Relaxed structures: Fm-3m NaCl(110) on Pnma SrGd2O4(001)

3 cells of NaCl(110) on 2 of SrGd2O4(001), with [1-1-2] along [010]; the film is strained by +4.6% and +1.5% in the plane and −2.1% along its normal. The learned potential PET-MAD placed the film on the substrate, for up to three pairs of terminations. DFT then relaxed up to 6 Å on each side of the interface, with the rest of the substrate held and the rest of the film rigid, and the same atoms of each slab alone.

The interface (30 Cl, 32 Gd, 30 Na, 64 O and 16 Sr atoms), relaxed in r2SCAN+rVV10:
172
Lattice="6.9009 0 0 0 10.0542 0 0 0 56" pbc="T T F"
O 0.864 5.298 7.069
O 4.314 5.298 7.069
O 2.588 2.175 7.697
O 6.039 2.175 7.697
Sr 0.863 7.497 7.828
Sr 4.314 7.497 7.828
Gd 2.589 4.376 7.994
Gd 6.039 4.376 7.994
Gd 0.863 0.983 8.193
Gd 4.314 0.983 8.193
O 2.588 9.358 8.29
O 6.038 9.358 8.29
O 2.588 6.479 9.311
O 6.039 6.479 9.311
O 0.862 3.813 9.678
O 4.312 3.813 9.678
O 0.863 0.709 10.329
O 4.313 0.709 10.329
Gd 2.588 9.222 10.715
Gd 6.038 9.222 10.715
Gd 0.862 5.779 10.759
Gd 4.313 5.779 10.759
Sr 2.587 2.591 11.095
Sr 6.037 2.591 11.095
O 0.863 7.955 11.522
O 4.313 7.955 11.522
O 2.588 5.135 11.96
O 6.038 5.135 11.96
O 2.588 0.107 12.757
O 6.038 0.107 12.757
O 0.863 2.873 13.203
O 4.313 2.873 13.203
Sr 2.588 7.541 13.563
Sr 6.038 7.541 13.563
Gd 0.863 0.748 14.006
Gd 4.313 0.748 14.006
Gd 2.588 4.195 14.027
Gd 6.038 4.195 14.027
O 0.863 5.755 14.403
O 4.313 5.755 14.403
O 0.863 8.743 15.137
O 4.313 8.743 15.137
O 2.588 1.311 15.57
O 6.038 1.311 15.57
O 2.588 4.299 16.305
O 6.038 4.299 16.305
Gd 0.863 5.859 16.68
Gd 4.313 5.859 16.68
Gd 2.588 9.307 16.702
Gd 6.038 9.307 16.702
Sr 0.863 2.513 17.144
Sr 4.313 2.513 17.144
O 2.588 7.181 17.505
O 6.038 7.181 17.505
O 0.863 9.947 17.95
O 4.313 9.947 17.95
O 0.863 4.92 18.747
O 4.313 4.92 18.747
O 2.588 2.154 19.193
O 6.038 2.154 19.193
Sr 0.863 7.54 19.554
Sr 4.313 7.54 19.554
Gd 0.863 0.832 20.018
Gd 4.313 0.832 20.018
Gd 2.588 4.28 19.996
Gd 6.038 4.28 19.996
O 2.588 9.326 20.393
O 6.038 9.326 20.393
O 2.588 6.338 21.128
O 6.038 6.338 21.128
O 0.863 3.716 21.56
O 4.313 3.716 21.56
O 0.863 0.728 22.295
O 4.313 0.728 22.295
Gd 0.863 5.775 22.692
Gd 4.313 5.775 22.692
Gd 2.588 9.222 22.67
Gd 6.038 9.222 22.67
Sr 2.588 2.514 23.134
Sr 6.038 2.514 23.134
O 0.863 7.9 23.495
O 4.313 7.9 23.495
O 2.588 5.135 23.94
O 6.038 5.135 23.94
O 2.601 0.131 24.698
O 6.032 0.169 24.673
O 0.874 2.933 25.136
O 4.304 2.915 25.18
Sr 6.051 7.575 25.522
Sr 2.574 7.588 25.618
Gd 4.319 0.747 25.938
Gd 0.867 0.771 25.928
Gd 2.578 4.19 26.01
Gd 6.05 4.177 26.01
O 4.318 5.769 26.346
O 0.858 5.748 26.449
O 0.823 8.837 27.035
O 4.372 8.778 27.037
O 2.556 1.448 27.432
O 6.077 1.47 27.41
O 6.011 4.336 28.365
O 2.627 4.325 28.476
Gd 4.312 6.018 28.495
Gd 0.855 5.951 28.679
Gd 2.608 9.406 28.723
Gd 6.056 9.367 28.67
Sr 4.347 2.478 28.883
O 2.574 7.218 28.905
Sr 0.808 2.498 29.004
O 6.008 7.197 29.37
O 4.355 0.274 29.583
O 0.866 0.256 29.769
Cl 5.534 2.496 31.627
Cl 1.062 5.231 31.558
Na 5.7 7.205 31.651
Na 1.192 0.14 31.907
Cl 3.301 8.529 31.906
Na 3.292 3.892 32.102
Na 4.512 0.386 33.382
Cl 2.158 2.041 33.624
Na 6.775 3.771 33.641
Cl 4.547 5.481 33.72
Na 2.158 7.032 33.694
Cl 6.757 8.727 33.678
Cl 5.636 2.03 35.526
Na 1.042 0.354 35.605
Na 3.37 3.699 35.632
Cl 1.053 5.369 35.575
Na 5.604 7.129 35.625
Cl 3.318 8.772 35.621
Na 4.49 0.368 37.523
Cl 2.19 2.043 37.523
Na 6.79 3.719 37.523
Cl 4.49 5.395 37.523
Na 2.19 7.071 37.523
Cl 6.79 8.746 37.523
Na 1.04 0.368 39.444
Cl 5.64 2.043 39.444
Na 3.34 3.719 39.444
Cl 1.04 5.395 39.444
Na 5.64 7.071 39.444
Cl 3.34 8.746 39.444
Na 4.49 0.368 41.364
Cl 2.19 2.043 41.364
Na 6.79 3.719 41.364
Cl 4.49 5.395 41.364
Na 2.19 7.071 41.364
Cl 6.79 8.746 41.364
Na 1.04 0.368 43.285
Cl 5.64 2.043 43.285
Na 3.34 3.719 43.285
Cl 1.04 5.395 43.285
Na 5.64 7.071 43.285
Cl 3.34 8.746 43.285
Na 4.489 0.368 45.174
Cl 2.192 2.042 45.217
Na 6.789 3.719 45.174
Cl 4.492 5.394 45.217
Na 2.189 7.071 45.174
Cl 6.792 8.745 45.217
Cl 5.645 2.043 47.116
Cl 1.044 5.395 47.116
Cl 3.345 8.746 47.116
Na 1.049 0.369 47.206
Na 3.349 3.721 47.206
Na 5.649 7.072 47.206
Na 4.494 0.365 48.86
Na 6.794 3.717 48.86
Na 2.193 7.068 48.86
Cl 2.199 2.043 49.05
Cl 4.5 5.394 49.05
Cl 6.8 8.746 49.05

The strained slab of Fm-3m NaCl(110) alone (30 Cl and 30 Na atoms), relaxed in r2SCAN+rVV10:
60
Lattice="6.9009 0 0 0 10.0542 0 0 0 30.72" pbc="T T F"
Cl 5.665 1.99 6.715
Cl 1.065 5.342 6.715
Cl 3.365 8.693 6.715
Na 1.061 0.316 6.902
Na 3.361 3.667 6.902
Na 5.661 7.019 6.902
Na 4.513 0.317 8.558
Cl 2.212 1.993 8.648
Na 6.814 3.668 8.558
Cl 4.513 5.344 8.648
Na 2.213 7.02 8.558
Cl 6.813 8.696 8.648
Cl 5.661 1.992 10.549
Cl 1.061 5.344 10.549
Cl 3.361 8.695 10.549
Na 1.062 0.316 10.587
Na 3.362 3.668 10.587
Na 5.662 7.019 10.587
Na 4.51 0.317 12.479
Cl 2.21 1.992 12.479
Na 6.81 3.668 12.479
Cl 4.51 5.344 12.479
Na 2.21 7.02 12.479
Cl 6.81 8.695 12.479
Na 1.06 0.317 14.399
Cl 5.66 1.992 14.399
Na 3.36 3.668 14.399
Cl 1.06 5.344 14.399
Na 5.66 7.02 14.399
Cl 3.36 8.695 14.399
Na 4.51 0.317 16.32
Cl 2.21 1.992 16.32
Na 6.81 3.668 16.32
Cl 4.51 5.344 16.32
Na 2.21 7.02 16.32
Cl 6.81 8.695 16.32
Na 1.06 0.317 18.241
Cl 5.66 1.992 18.241
Na 3.36 3.668 18.241
Cl 1.06 5.344 18.241
Na 5.66 7.02 18.241
Cl 3.36 8.695 18.241
Na 4.509 0.317 20.13
Na 6.809 3.668 20.13
Na 2.209 7.02 20.13
Cl 2.212 1.991 20.173
Cl 4.512 5.343 20.173
Cl 6.812 8.694 20.173
Cl 5.665 1.992 22.072
Cl 1.065 5.344 22.072
Cl 3.365 8.695 22.072
Na 1.069 0.318 22.161
Na 3.369 3.67 22.161
Na 5.669 7.021 22.161
Na 4.514 0.314 23.816
Na 6.814 3.666 23.816
Na 2.213 7.017 23.816
Cl 2.219 1.992 24.006
Cl 4.52 5.343 24.006
Cl 6.82 8.695 24.006
